Relaxed structures from a DFT study of an adlayer of (CH3)3CN on Si-terminated hexagonal MoSi2(10-11)

They can include metastable forms and reference structures, such as a clean host or a free molecule. Learned potentials proposed many of the starting structures, and made any amorphous part.

A slab (C24H54Mo30N6Si70), relaxed in rev-vdW-DF2 with the first 45 atoms held:
184
Lattice="13.8718 0 0 -5.2924 12.8226 0 0 0 25" pbc="T T F"
Si 7.802 1.327 6.018
Si 2.546 1.763 6
Si 3.97 3.891 6.018
Si -1.287 4.328 6
Si 0.137 6.456 6.018
Si 8.752 6.892 6
Si -3.696 9.02 6.018
Si 4.919 9.457 6
Si 6.343 11.585 6.018
Si 1.086 12.021 6
Si 11.927 1.24 6.596
Si 8.094 3.804 6.596
Si 4.261 6.369 6.596
Si 0.429 8.933 6.596
Si -3.404 11.498 6.596
Si 5.538 2.025 7.139
Mo 0.258 2.458 7.148
Si 1.705 4.59 7.139
Mo 10.297 5.023 7.148
Si -2.128 7.154 7.139
Mo 6.464 7.587 7.148
Si 7.911 9.719 7.139
Mo 2.631 10.152 7.148
Si 4.079 12.283 7.139
Mo -1.202 12.716 7.148
Mo 9.633 1.958 7.717
Mo 5.8 4.523 7.717
Mo 1.968 7.087 7.717
Mo -1.865 9.652 7.717
Mo 8.174 12.216 7.717
Mo 7.054 0.176 8.287
Si 1.803 0.589 8.296
Mo 3.221 2.74 8.287
Si 11.842 3.153 8.296
Mo -0.612 5.305 8.287
Si 8.009 5.718 8.296
Mo 9.427 7.869 8.287
Si 4.176 8.282 8.296
Mo 5.594 10.434 8.287
Si 0.343 10.847 8.296
Si 11.172 0.112 8.839
Si 7.34 2.676 8.839
Si 3.507 5.241 8.839
Si -0.326 7.805 8.839
Si -4.159 10.37 8.839
Si 4.672 0.882 9.401
Si 13.307 1.332 9.36
Si 0.852 3.459 9.434
Si 9.469 3.892 9.364
Si 10.913 5.996 9.43
Si 5.636 6.447 9.371
Si 7.068 8.554 9.407
Si 1.81 9.006 9.381
Si 3.231 11.129 9.411
Si -2.03 11.575 9.363
Si 8.813 0.787 10.019
Si 4.952 3.36 10.051
Si 1.122 5.912 10.149
Si -2.688 8.451 10.142
Si 7.341 11.025 10.053
Si 2.377 1.589 10.546
Mo 11.013 1.954 10.454
Mo 7.172 4.529 10.531
Si 8.619 6.665 10.538
Mo 3.351 7.109 10.517
Mo -0.474 9.654 10.534
Si 0.951 11.823 10.539
Mo -4.323 12.2 10.537
Si -1.444 4.123 10.598
Si 4.798 9.247 10.562
Mo 6.519 1.496 11.113
Mo 2.693 4.049 11.23
Mo -1.152 6.58 11.247
Mo 8.875 9.146 11.161
Mo 5.056 11.76 11.152
Mo 0.058 2.204 11.584
Mo 10.092 4.754 11.584
Mo 6.352 7.316 11.612
Mo 2.514 9.94 11.608
Mo -1.396 12.527 11.552
Si 12.538 0.146 11.786
Si 8.767 2.636 11.787
Si 4.919 5.27 11.809
Si 1.054 7.869 11.825
Si -2.809 10.414 11.762
Si 4.209 2.097 12.167
Si 2.681 12.422 12.23
Si 0.385 4.613 12.317
Si 10.373 7.205 12.29
Si 6.511 9.813 12.296
Si 1.641 0.438 12.821
Si 10.268 0.979 12.788
Si 11.71 2.899 12.795
Si 6.327 3.455 12.765
Si 8.695 11.129 12.795
Si 7.909 5.492 12.856
Si 2.603 6.468 12.928
Si 3.987 8.366 12.926
Si 0.085 11.049 12.917
Si -1.294 9.153 12.954
N -1.98 7.518 13.306
N 1.857 4.914 13.414
N 1.802 11.292 13.433
N 5.723 8.575 13.451
N 7.173 4.304 14.034
N -4.306 12.023 13.997
H 2.475 2.347 14.261
H -1.772 4.969 14.362
H 3.887 3.42 14.505
H 7.926 7.276 14.519
H 8.179 9.019 14.542
H 4.204 11.391 14.538
H 10.464 5.548 14.61
H 0.223 6.674 14.567
H 0.076 3.284 14.741
H 8.22 1.973 14.768
C 1.975 4.367 14.846
C -1.893 7.096 14.76
H 8.819 0.159 14.92
C 2.891 3.155 14.882
H 5.574 6.308 14.932
C 6.125 8.41 14.898
C 2.065 11.377 14.924
H 6.385 0.502 14.972
H 9.504 3.172 14.984
C 11.499 5.67 14.954
C 7.623 8.205 15.02
H 2.441 9.23 15.058
C -0.45 7.245 15.218
H 10.059 7.985 15.24
H -0.146 8.298 15.164
H 6.085 10.578 15.197
C 3.471 11.913 15.162
H 0.624 1.472 15.345
H 2.999 0.364 15.357
C 8.559 2.799 15.406
C 7.495 3.897 15.427
C 0.604 3.983 15.403
H 5.795 2.528 15.523
H 3.643 5.578 15.501
C 5.377 7.232 15.499
H 4.3 7.44 15.488
H -2.426 9.085 15.463
H 0.027 11.985 15.463
C -4.238 12.177 15.466
C 1.057 12.372 15.52
H 13.061 0.467 15.599
H -0.024 4.861 15.553
C -2.771 8.045 15.578
H 0.816 9.741 15.572
C 1.878 10.016 15.586
H -2.201 11.428 15.569
H 2.067 6.39 15.717
H 4.619 9.719 15.731
C 5.711 9.66 15.675
C 2.592 5.424 15.763
H 8.889 5.543 15.767
C 0.25 0.591 15.872
H 2.995 2.789 15.916
H 9.584 10.05 15.907
H 7.993 10.853 15.947
C -2.761 12.329 15.864
H 11.558 5.392 16.018
C 6.221 3.367 16.095
H 7.905 8.156 16.082
H 5.459 4.157 16.164
C 9.056 10.966 16.184
H 3.752 11.802 16.221
C 8.033 5.066 16.259
H -0.336 6.911 16.262
H 8.75 2.41 16.42
H 0.74 3.499 16.382
H 7.266 5.823 16.441
H 5.676 7.088 16.549
H -2.732 7.785 16.648
H 2.202 10.053 16.639
H 1.291 12.566 16.58
H 6.101 9.615 16.704
H 2.555 5.065 16.805
H 0.321 0.771 16.957
H -2.665 12.471 16.952
H 6.443 3.005 17.111
H 8.377 4.685 17.233
H 9.147 11.103 17.274

A slab (C28H63Mo30N7Si70), relaxed in rev-vdW-DF2 with the first 45 atoms held:
198
Lattice="13.8718 0 0 -5.2924 12.8226 0 0 0 25" pbc="T T F"
Si 7.802 1.327 6.018
Si 2.546 1.763 6
Si 3.97 3.891 6.018
Si -1.287 4.328 6
Si 0.137 6.456 6.018
Si 8.752 6.892 6
Si -3.696 9.02 6.018
Si 4.919 9.457 6
Si 6.343 11.585 6.018
Si 1.086 12.021 6
Si 11.927 1.24 6.596
Si 8.094 3.804 6.596
Si 4.261 6.369 6.596
Si 0.429 8.933 6.596
Si -3.404 11.498 6.596
Si 5.538 2.025 7.139
Mo 0.258 2.458 7.148
Si 1.705 4.59 7.139
Mo 10.297 5.023 7.148
Si -2.128 7.154 7.139
Mo 6.464 7.587 7.148
Si 7.911 9.719 7.139
Mo 2.631 10.152 7.148
Si 4.079 12.283 7.139
Mo -1.202 12.716 7.148
Mo 9.633 1.958 7.717
Mo 5.8 4.523 7.717
Mo 1.968 7.087 7.717
Mo -1.865 9.652 7.717
Mo 8.174 12.216 7.717
Mo 7.054 0.176 8.287
Si 1.803 0.589 8.296
Mo 3.221 2.74 8.287
Si 11.842 3.153 8.296
Mo -0.612 5.305 8.287
Si 8.009 5.718 8.296
Mo 9.427 7.869 8.287
Si 4.176 8.282 8.296
Mo 5.594 10.434 8.287
Si 0.343 10.847 8.296
Si 11.172 0.112 8.839
Si 7.34 2.676 8.839
Si 3.507 5.241 8.839
Si -0.326 7.805 8.839
Si -4.159 10.37 8.839
Si 4.67 0.88 9.399
Si 13.296 1.331 9.382
Si 0.85 3.45 9.44
Si 9.474 3.892 9.363
Si 10.914 5.994 9.429
Si 5.638 6.456 9.357
Si 7.076 8.561 9.407
Si 1.811 9.007 9.363
Si 3.237 11.127 9.4
Si -2.031 11.578 9.362
Si 8.811 0.769 10.023
Si 4.95 3.349 10.038
Si 1.119 5.904 10.147
Si -2.691 8.443 10.139
Si 7.35 11.027 10.062
Mo 11.004 1.949 10.531
Mo 7.164 4.534 10.504
Si 8.621 6.673 10.536
Mo 3.345 7.107 10.499
Mo -0.474 9.655 10.502
Si 0.95 11.822 10.528
Si 2.369 1.593 10.555
Si -1.436 4.123 10.6
Si 4.816 9.248 10.556
Mo -4.312 12.205 10.552
Mo 6.519 1.494 11.117
Mo 2.703 4.048 11.232
Mo -1.147 6.587 11.243
Mo 8.884 9.149 11.176
Mo 5.055 11.74 11.168
Mo 0.048 2.203 11.617
Mo 10.092 4.762 11.588
Mo 6.354 7.328 11.6
Mo 2.519 9.942 11.577
Mo -1.389 12.525 11.556
Si 4.909 5.298 11.741
Si -2.79 10.409 11.746
Si 12.59 0.094 11.803
Si 8.736 2.683 11.757
Si 1.045 7.881 11.8
Si 4.199 2.095 12.178
Si 2.66 12.403 12.245
Si 0.409 4.608 12.342
Si 10.373 7.191 12.303
Si 6.526 9.81 12.324
Si 6.301 3.476 12.707
Si 10.132 0.881 12.758
Si 7.884 5.505 12.819
Si 8.756 11.109 12.833
Si 1.654 0.461 12.873
Si 11.651 2.954 12.88
Si 2.603 6.556 12.901
Si 4.02 8.388 12.88
Si -1.251 9.081 12.877
Si 0.08 10.996 12.876
N -1.999 7.528 13.345
N 1.961 4.953 13.357
N 1.791 11.202 13.404
N 5.722 8.563 13.478
N 7.069 4.349 14
N 10.845 1.774 14.07
N -4.265 12.023 14.053
H 3.657 2.937 14.427
H -0.898 5.299 14.444
H 8.189 8.455 14.411
H 1.2 2.618 14.546
H 11.218 5.109 14.532
H 4.168 11.262 14.471
H 4.402 4.544 14.589
H 7.618 6.813 14.728
H 7.525 1.837 14.767
C 2.217 4.509 14.795
C -1.943 7.136 14.812
H 7.472 12.819 14.81
H 9.529 3.527 14.905
H 0.16 7.607 14.932
C 6.09 8.328 14.928
H -2.304 10.364 14.885
C 2.072 11.145 14.886
H -1.724 12.028 14.945
H 5.84 12.14 14.92
H 3.413 12.821 14.864
C 3.598 3.898 14.965
C -1.801 5.642 14.968
H 5.131 6.382 14.997
H 9.79 7.056 15.044
C 7.525 7.857 15.049
H 2.86 9.127 14.961
H 6.081 0.077 15.127
C 3.429 11.754 15.117
H -0.7 2.271 15.241
C 1.19 3.491 15.212
H 0.198 3.943 15.176
H 1.111 9.236 15.162
H 6.591 10.401 15.235
H 9.147 5.209 15.339
H -3.387 8.663 15.349
C 11.836 0.002 15.398
H 5.93 2.364 15.354
C 7.43 3.924 15.376
H 2.659 6.567 15.445
C 2.055 9.72 15.413
C -2.377 11.303 15.449
C 11.246 1.397 15.456
C 7.016 2.46 15.518
C 10.64 7.588 15.484
C -0.762 7.816 15.49
C -3.807 11.824 15.455
C 8.925 4.159 15.57
C 5.141 7.325 15.559
H 4.126 7.737 15.597
H -0.903 8.904 15.553
H 8.966 9.953 15.568
C 1.005 11.951 15.636
C 2.058 5.701 15.75
C 5.972 9.632 15.703
H 4.935 9.972 15.741
H 0.074 11.378 15.711
H 2.233 1.017 15.753
H 1.01 6.009 15.798
C 12.328 2.342 15.928
H 11.96 3.374 15.958
H 3.769 3.693 16.034
H -1.716 5.396 16.038
H 9.122 1.391 16.091
H 7.859 7.929 16.096
C 1.508 0.329 16.213
H 0.525 0.808 16.225
H 1.382 3.17 16.247
C 9.176 10.826 16.196
H 3.731 11.658 16.17
H 5.635 4.688 16.403
H 6.753 12.461 16.414
C 10.118 1.433 16.522
H 7.235 2.073 16.524
C 6.724 4.702 16.502
H 7.067 5.74 16.546
H -0.646 7.435 16.518
H 2.179 9.719 16.509
H -2.022 11.138 16.48
H 8.223 11.269 16.493
H 9.213 3.988 16.616
H 5.449 7.122 16.594
H 10.667 7.369 16.564
H 6.322 9.491 16.737
H 1.346 12.169 16.661
H 2.374 5.407 16.763
H 12.664 2.07 16.942
H 10.182 2.344 17.128
H -4.186 10.474 17.107
H 10.23 0.58 17.208
H 1.826 0.154 17.254
H 6.986 4.227 17.461

A slab (C28H63Mo30N7Si70), relaxed in rev-vdW-DF2 with the first 45 atoms held:
198
Lattice="13.8718 0 0 -5.2924 12.8226 0 0 0 25" pbc="T T F"
Si 7.802 1.327 6.018
Si 2.546 1.763 6
Si 3.97 3.891 6.018
Si -1.287 4.328 6
Si 0.137 6.456 6.018
Si 8.752 6.892 6
Si -3.696 9.02 6.018
Si 4.919 9.457 6
Si 6.343 11.585 6.018
Si 1.086 12.021 6
Si 11.927 1.24 6.596
Si 8.094 3.804 6.596
Si 4.261 6.369 6.596
Si 0.429 8.933 6.596
Si -3.404 11.498 6.596
Si 5.538 2.025 7.139
Mo 0.258 2.458 7.148
Si 1.705 4.59 7.139
Mo 10.297 5.023 7.148
Si -2.128 7.154 7.139
Mo 6.464 7.587 7.148
Si 7.911 9.719 7.139
Mo 2.631 10.152 7.148
Si 4.079 12.283 7.139
Mo -1.202 12.716 7.148
Mo 9.633 1.958 7.717
Mo 5.8 4.523 7.717
Mo 1.968 7.087 7.717
Mo -1.865 9.652 7.717
Mo 8.174 12.216 7.717
Mo 7.054 0.176 8.287
Si 1.803 0.589 8.296
Mo 3.221 2.74 8.287
Si 11.842 3.153 8.296
Mo -0.612 5.305 8.287
Si 8.009 5.718 8.296
Mo 9.427 7.869 8.287
Si 4.176 8.282 8.296
Mo 5.594 10.434 8.287
Si 0.343 10.847 8.296
Si 11.172 0.112 8.839
Si 7.34 2.676 8.839
Si 3.507 5.241 8.839
Si -0.326 7.805 8.839
Si -4.159 10.37 8.839
Si 4.67 0.88 9.399
Si 13.296 1.331 9.382
Si 0.85 3.45 9.44
Si 9.474 3.892 9.363
Si 10.914 5.994 9.429
Si 5.638 6.456 9.357
Si 7.076 8.561 9.407
Si 1.811 9.007 9.363
Si 3.237 11.127 9.4
Si -2.031 11.578 9.362
Si 8.811 0.77 10.023
Si 4.95 3.349 10.038
Si 1.119 5.904 10.147
Si -2.691 8.443 10.139
Si 7.35 11.027 10.062
Mo 11.004 1.949 10.531
Mo 7.164 4.534 10.504
Si 8.621 6.673 10.536
Mo 3.345 7.107 10.499
Mo -0.474 9.655 10.502
Si 0.951 11.822 10.528
Si 2.37 1.593 10.555
Si -1.436 4.123 10.6
Si 4.817 9.248 10.556
Mo -4.311 12.205 10.552
Mo 6.519 1.494 11.117
Mo 2.703 4.048 11.232
Mo -1.147 6.587 11.243
Mo 8.884 9.149 11.176
Mo 5.055 11.74 11.168
Mo 0.048 2.203 11.617
Mo 10.093 4.762 11.588
Mo 6.354 7.328 11.6
Mo 2.52 9.942 11.577
Mo -1.389 12.525 11.557
Si 4.909 5.298 11.741
Si -2.789 10.409 11.746
Si 12.59 0.094 11.803
Si 8.736 2.683 11.757
Si 1.045 7.882 11.8
Si 4.199 2.095 12.178
Si 2.661 12.404 12.245
Si 0.409 4.608 12.342
Si 10.373 7.191 12.304
Si 6.527 9.81 12.324
Si 6.301 3.477 12.707
Si 10.132 0.881 12.758
Si 7.885 5.505 12.819
Si 8.756 11.109 12.833
Si 1.655 0.461 12.872
Si 11.652 2.953 12.88
Si 2.602 6.557 12.901
Si 4.021 8.389 12.88
Si -1.251 9.08 12.877
Si 0.081 10.996 12.875
N -1.998 7.528 13.346
N 1.961 4.954 13.357
N 1.792 11.203 13.403
N 5.722 8.563 13.478
N 7.069 4.35 14.001
N 10.847 1.773 14.069
N -4.265 12.023 14.053
H 3.662 2.943 14.428
H -0.896 5.3 14.445
H 8.189 8.455 14.411
H 1.208 2.616 14.546
H 11.221 5.108 14.532
H 4.168 11.268 14.473
H 4.403 4.551 14.588
H 7.621 6.813 14.729
H 7.527 1.836 14.764
C 2.218 4.51 14.794
C -1.943 7.136 14.813
H 7.473 12.815 14.808
H 8.701 0.002 14.869
H 9.53 3.527 14.9
H 0.161 7.606 14.936
C 6.09 8.326 14.928
H -2.306 10.36 14.883
C 2.072 11.145 14.885
H -1.723 12.023 14.942
H 5.84 12.138 14.919
C 3.6 3.903 14.965
C -1.799 5.642 14.969
H 5.137 6.378 14.993
H 9.79 7.055 15.044
C 7.526 7.857 15.049
H 2.878 9.134 14.971
H 6.077 0.074 15.128
H 1.124 9.225 15.136
C 3.428 11.757 15.119
H -0.696 2.265 15.235
C 1.194 3.489 15.211
H 0.201 3.938 15.173
H 6.589 10.399 15.238
H 9.15 5.208 15.34
C 11.837 -0.001 15.396
H 5.932 2.364 15.353
C 7.432 3.924 15.375
H 2.65 6.572 15.443
H -3.388 8.662 15.352
C 2.058 9.718 15.409
C -2.377 11.3 15.447
C 11.25 1.395 15.455
C 7.019 2.459 15.516
C 10.64 7.586 15.485
C -0.762 7.816 15.492
C -3.806 11.822 15.454
C 8.928 4.157 15.568
C 5.143 7.32 15.557
H 4.127 7.728 15.595
H -0.901 8.905 15.552
H 8.964 9.954 15.564
C 1.002 11.947 15.636
C 5.969 9.629 15.704
H 4.933 9.969 15.74
H 0.073 11.371 15.709
H 2.237 1.014 15.754
C 2.055 5.702 15.75
H 1.005 6.004 15.801
C 12.334 2.339 15.924
H 11.968 3.371 15.953
H 3.772 3.7 16.034
H -1.715 5.395 16.039
H 9.126 1.401 16.091
H 7.859 7.93 16.095
C 1.511 0.327 16.213
H 0.528 0.808 16.226
H 1.385 3.17 16.247
C 9.176 10.824 16.194
H 3.728 11.658 16.172
H 5.639 4.687 16.407
H 6.753 12.458 16.413
C 10.123 1.433 16.522
H 7.237 2.071 16.522
C 6.729 4.7 16.503
H 7.072 5.738 16.548
H -0.648 7.437 16.521
H 2.159 9.716 16.507
H -2.021 11.134 16.477
H 8.224 11.268 16.495
H 9.218 3.982 16.613
H 5.452 7.117 16.592
H 10.666 7.365 16.565
H 6.317 9.486 16.739
H 1.342 12.164 16.661
H 2.375 5.41 16.762
H 12.671 2.067 16.938
H 10.193 2.341 17.132
H -4.185 10.469 17.103
H 10.227 0.576 17.203
H 1.828 0.15 17.254
H 6.992 4.224 17.462

A slab (C28H63Mo30N7Si70), relaxed in rev-vdW-DF2 with the first 45 atoms held:
198
Lattice="13.8718 0 0 -5.2924 12.8226 0 0 0 25" pbc="T T F"
Si 7.802 1.327 6.018
Si 2.546 1.763 6
Si 3.97 3.891 6.018
Si -1.287 4.328 6
Si 0.137 6.456 6.018
Si 8.752 6.892 6
Si -3.696 9.02 6.018
Si 4.919 9.457 6
Si 6.343 11.585 6.018
Si 1.086 12.021 6
Si 11.927 1.24 6.596
Si 8.094 3.804 6.596
Si 4.261 6.369 6.596
Si 0.429 8.933 6.596
Si -3.404 11.498 6.596
Si 5.538 2.025 7.139
Mo 0.258 2.458 7.148
Si 1.705 4.59 7.139
Mo 10.297 5.023 7.148
Si -2.128 7.154 7.139
Mo 6.464 7.587 7.148
Si 7.911 9.719 7.139
Mo 2.631 10.152 7.148
Si 4.079 12.283 7.139
Mo -1.202 12.716 7.148
Mo 9.633 1.958 7.717
Mo 5.8 4.523 7.717
Mo 1.968 7.087 7.717
Mo -1.865 9.652 7.717
Mo 8.174 12.216 7.717
Mo 7.054 0.176 8.287
Si 1.803 0.589 8.296
Mo 3.221 2.74 8.287
Si 11.842 3.153 8.296
Mo -0.612 5.305 8.287
Si 8.009 5.718 8.296
Mo 9.427 7.869 8.287
Si 4.176 8.282 8.296
Mo 5.594 10.434 8.287
Si 0.343 10.847 8.296
Si 11.172 0.112 8.839
Si 7.34 2.676 8.839
Si 3.507 5.241 8.839
Si -0.326 7.805 8.839
Si -4.159 10.37 8.839
Si 4.67 0.88 9.399
Si 13.296 1.331 9.382
Si 0.85 3.45 9.44
Si 9.474 3.892 9.363
Si 10.914 5.994 9.429
Si 5.638 6.456 9.358
Si 7.075 8.561 9.407
Si 1.811 9.007 9.363
Si 3.237 11.127 9.4
Si -2.031 11.578 9.362
Si 8.811 0.77 10.023
Si 4.95 3.349 10.038
Si 1.119 5.905 10.147
Si -2.691 8.444 10.139
Si 7.35 11.027 10.062
Mo 11.004 1.949 10.531
Mo 7.164 4.534 10.504
Si 8.621 6.673 10.536
Mo 3.345 7.107 10.5
Mo -0.474 9.655 10.502
Si 0.95 11.822 10.528
Si 2.37 1.593 10.556
Si -1.436 4.123 10.599
Si 4.817 9.248 10.556
Mo -4.311 12.205 10.552
Mo 6.519 1.494 11.118
Mo 2.703 4.048 11.232
Mo -1.147 6.587 11.243
Mo 8.884 9.149 11.175
Mo 5.055 11.74 11.168
Mo 0.048 2.203 11.616
Mo 10.092 4.762 11.587
Mo 6.354 7.328 11.6
Mo 2.519 9.942 11.577
Mo -1.389 12.525 11.557
Si 4.909 5.298 11.741
Si -2.79 10.409 11.748
Si 12.59 0.094 11.803
Si 8.736 2.683 11.758
Si 1.044 7.882 11.8
Si 4.198 2.095 12.178
Si 2.66 12.404 12.245
Si 0.409 4.608 12.342
Si 10.373 7.191 12.304
Si 6.526 9.81 12.325
Si 6.302 3.477 12.708
Si 10.132 0.881 12.758
Si 7.885 5.505 12.818
Si 8.755 11.11 12.834
Si 1.654 0.461 12.873
Si 11.653 2.953 12.88
Si 2.602 6.558 12.901
Si 4.02 8.389 12.881
Si -1.251 9.079 12.877
Si 0.08 10.995 12.876
N -1.998 7.527 13.346
N 1.961 4.954 13.356
N 1.791 11.203 13.404
N 5.721 8.563 13.479
N 7.07 4.351 14.001
N 10.849 1.773 14.069
N -4.266 12.024 14.055
H 3.667 2.947 14.429
H -0.893 5.3 14.448
H 8.187 8.454 14.413
H 1.217 2.611 14.543
H 11.224 5.106 14.53
H 4.167 11.259 14.472
H 4.402 4.558 14.591
H 7.617 6.811 14.728
H 7.537 1.84 14.767
C 2.218 4.51 14.794
C -1.944 7.135 14.814
H 7.468 12.803 14.807
H 9.533 3.531 14.904
H 0.159 7.61 14.938
C 6.088 8.325 14.929
H -2.311 10.355 14.88
C 2.071 11.148 14.887
H -1.724 12.016 14.939
H 5.832 12.136 14.916
H 3.417 12.82 14.862
C 3.602 3.908 14.967
C -1.798 5.641 14.97
H 5.134 6.377 14.993
H 9.789 7.053 15.041
H 2.854 9.128 14.965
H 6.085 0.084 15.123
C 7.523 7.855 15.05
C 3.43 11.754 15.117
H -0.686 2.247 15.232
C 1.197 3.485 15.208
H 0.202 3.929 15.166
H 1.105 9.242 15.163
H 6.586 10.398 15.242
H 9.15 5.214 15.332
H 5.941 2.362 15.356
C 7.435 3.927 15.376
H 2.642 6.573 15.445
H -3.391 8.66 15.352
C 2.05 9.724 15.416
C -2.378 11.294 15.444
C 6.54 12.815 15.394
C 11.253 1.392 15.453
C 7.027 2.462 15.518
C 10.637 7.584 15.484
C -0.765 7.817 15.493
C -3.806 11.819 15.455
C 8.93 4.165 15.567
C 5.139 7.319 15.556
H 4.123 7.728 15.591
H -0.908 8.905 15.555
H 8.958 9.954 15.563
C 1.006 11.959 15.635
C 2.048 5.701 15.75
C 5.967 9.626 15.707
H 4.93 9.965 15.745
H 0.074 11.388 15.712
H 2.24 1.01 15.758
H 0.997 6 15.798
C 12.345 2.329 15.921
H 11.987 3.364 15.947
H 3.772 3.705 16.036
H -1.717 5.394 16.04
H 9.131 1.375 16.099
H 7.857 7.926 16.097
C 1.515 0.322 16.217
H 0.533 0.804 16.234
H 1.386 3.167 16.245
C 9.175 10.822 16.195
H 3.732 11.659 16.17
H 5.64 4.685 16.408
H 6.746 12.449 16.41
C 10.13 1.439 16.523
H 7.247 2.076 16.524
C 6.729 4.702 16.504
H 7.069 5.741 16.548
H -0.65 7.437 16.522
H 2.171 9.725 16.512
H -2.021 11.126 16.474
H 8.225 11.269 16.499
H 9.219 3.999 16.613
H 5.445 7.116 16.592
H 10.662 7.361 16.564
H 6.317 9.483 16.742
H 1.348 12.18 16.659
H 2.366 5.409 16.763
H 12.679 2.057 16.935
H 10.187 2.363 17.11
H -4.185 10.463 17.102
H 10.255 0.601 17.226
H 1.835 0.142 17.256
H 6.994 4.227 17.462

A slab (C28H63Mo30N7Si70), relaxed in rev-vdW-DF2 with the first 45 atoms held:
198
Lattice="13.8718 0 0 -5.2924 12.8226 0 0 0 25" pbc="T T F"
Si 7.802 1.327 6.018
Si 2.546 1.763 6
Si 3.97 3.891 6.018
Si -1.287 4.328 6
Si 0.137 6.456 6.018
Si 8.752 6.892 6
Si -3.696 9.02 6.018
Si 4.919 9.457 6
Si 6.343 11.585 6.018
Si 1.086 12.021 6
Si 11.927 1.24 6.596
Si 8.094 3.804 6.596
Si 4.261 6.369 6.596
Si 0.429 8.933 6.596
Si -3.404 11.498 6.596
Si 5.538 2.025 7.139
Mo 0.258 2.458 7.148
Si 1.705 4.59 7.139
Mo 10.297 5.023 7.148
Si -2.128 7.154 7.139
Mo 6.464 7.587 7.148
Si 7.911 9.719 7.139
Mo 2.631 10.152 7.148
Si 4.079 12.283 7.139
Mo -1.202 12.716 7.148
Mo 9.633 1.958 7.717
Mo 5.8 4.523 7.717
Mo 1.968 7.087 7.717
Mo -1.865 9.652 7.717
Mo 8.174 12.216 7.717
Mo 7.054 0.176 8.287
Si 1.803 0.589 8.296
Mo 3.221 2.74 8.287
Si 11.842 3.153 8.296
Mo -0.612 5.305 8.287
Si 8.009 5.718 8.296
Mo 9.427 7.869 8.287
Si 4.176 8.282 8.296
Mo 5.594 10.434 8.287
Si 0.343 10.847 8.296
Si 11.172 0.112 8.839
Si 7.34 2.676 8.839
Si 3.507 5.241 8.839
Si -0.326 7.805 8.839
Si -4.159 10.37 8.839
Si 4.684 0.871 9.394
Si 13.303 1.326 9.364
Si 0.847 3.446 9.408
Si 9.471 3.888 9.361
Si 10.9 6.003 9.422
Si 5.642 6.454 9.371
Si 7.068 8.564 9.419
Si 1.815 9.011 9.386
Si 3.241 11.12 9.425
Si -2.028 11.575 9.358
Si 8.823 0.773 10.037
Si 4.972 3.333 10.042
Si 1.123 5.926 10.07
Si -2.705 8.449 10.132
Si 7.353 11.04 10.065
Si 2.409 1.587 10.513
Mo 11.031 1.952 10.513
Si -1.425 4.148 10.547
Mo 7.182 4.523 10.521
Si 8.603 6.683 10.547
Mo -0.479 9.659 10.493
Si 0.956 11.802 10.537
Mo -4.297 12.215 10.528
Mo 3.369 7.12 10.574
Si 4.799 9.243 10.572
Mo 6.529 1.473 11.111
Mo 2.718 4.051 11.137
Mo -1.159 6.601 11.24
Mo 8.882 9.178 11.194
Mo 5.056 11.743 11.191
Mo 0.091 2.235 11.573
Mo 10.105 4.759 11.571
Mo 6.347 7.31 11.63
Mo -1.391 12.523 11.553
Mo 2.494 9.882 11.663
Si 12.624 0.105 11.802
Si 8.776 2.643 11.786
Si 4.937 5.252 11.761
Si 1.055 7.841 11.83
Si -2.757 10.396 11.757
Si 4.188 2.114 12.22
Si 0.383 4.646 12.231
Si 10.335 7.2 12.288
Si 6.455 9.797 12.298
Si 2.637 12.368 12.273
Si 6.308 3.409 12.712
Si 2.516 6.034 12.695
Si 1.679 0.526 12.791
Si 10.247 0.901 12.793
Si 11.719 3.029 12.787
Si 8.82 11.213 12.842
Si 7.926 5.421 12.87
Si -1.177 8.906 12.868
Si 0.018 10.942 12.881
Si 3.936 8.17 13.109
N -2.136 7.511 13.432
N 1.716 11.209 13.434
N 5.708 8.579 13.491
N 11.132 1.819 14.006
N 7.131 4.207 14.009
N 3.321 6.742 14.095
N -4.212 12.197 14.055
H 8.324 8.779 14.345
H 11.267 4.948 14.515
H -0.881 5.338 14.489
H 7.169 1.68 14.603
H 2.414 4.127 14.609
H 4.015 11.192 14.641
H -0.067 1.659 14.673
H 8.863 2.201 14.747
H -1.954 10.881 14.685
H 4.159 4.376 14.78
H 0.88 6.16 14.789
H 7.386 6.704 14.793
H 9.542 6.706 14.847
H 3.435 0.565 14.936
H 5.665 6.377 14.939
C -2.179 7.038 14.88
C 6.241 8.486 14.905
H 7.493 10.263 14.902
C 1.894 11.207 14.937
H 7.168 12.382 14.863
C -1.831 5.562 14.994
H 2.351 9.083 14.957
H 3.348 12.803 14.99
H 6.007 0.236 15.05
C 7.589 9.178 15.054
C 7.879 2.238 15.23
H -0.753 3.211 15.189
H -0.24 7.887 15.21
C 3.277 11.738 15.243
C 11.725 1.542 15.343
C 3.19 4.574 15.252
C 6.466 7.038 15.284
H -3.357 9.988 15.294
H 5.445 12.463 15.303
C -0.732 2.133 15.406
C 7.407 3.676 15.373
H 9.381 4.556 15.449
C 2.955 6.085 15.428
C 10.291 7.241 15.445
H 0.682 9.491 15.384
C -3.581 12.114 15.411
C 11.732 0.03 15.536
H 10.026 8.299 15.468
C 1.724 9.805 15.498
C -2.723 10.865 15.469
C 2.598 0.528 15.649
H 2.022 1.461 15.558
H -0.159 11.605 15.569
C 0.82 12.103 15.578
C 1.472 6.291 15.704
C -1.211 7.87 15.704
H 4.246 8.96 15.694
H 5.408 10.299 15.722
H 5.389 2.974 15.814
H -1.562 8.899 15.816
C 5.295 9.219 15.859
C 8.487 4.488 16.081
H -1.748 5.281 16.056
H 1.302 7.296 16.1
H 7.95 9.013 16.082
H 7.932 1.746 16.213
C 6.147 3.644 16.246
H 3.149 4.061 16.226
H 8.148 5.498 16.328
H 3.517 11.621 16.311
H -0.316 2.013 16.418
H 10.822 3.253 16.357
H 5.707 4.638 16.373
H 6.607 6.948 16.372
C 10.935 2.173 16.5
H 1.112 5.564 16.45
H 10.25 6.854 16.476
H -2.242 10.765 16.456
H 8.595 11.193 16.454
H 9.944 1.722 16.615
H 1.979 9.787 16.571
C -4.573 12.022 16.579
H 1.081 12.31 16.629
H 6.672 12.577 16.574
H 0.158 0.125 16.717
H 3.017 0.484 16.667
H 4.726 6.44 16.729
C 3.647 6.582 16.703
H -1.084 7.435 16.708
H 3.421 7.637 16.897
H 5.55 8.982 16.903
H 8.764 3.988 17.021
H 6.411 3.255 17.243
H 11.49 2.008 17.437
H 3.22 6.005 17.538
H -3.999 11.838 17.501
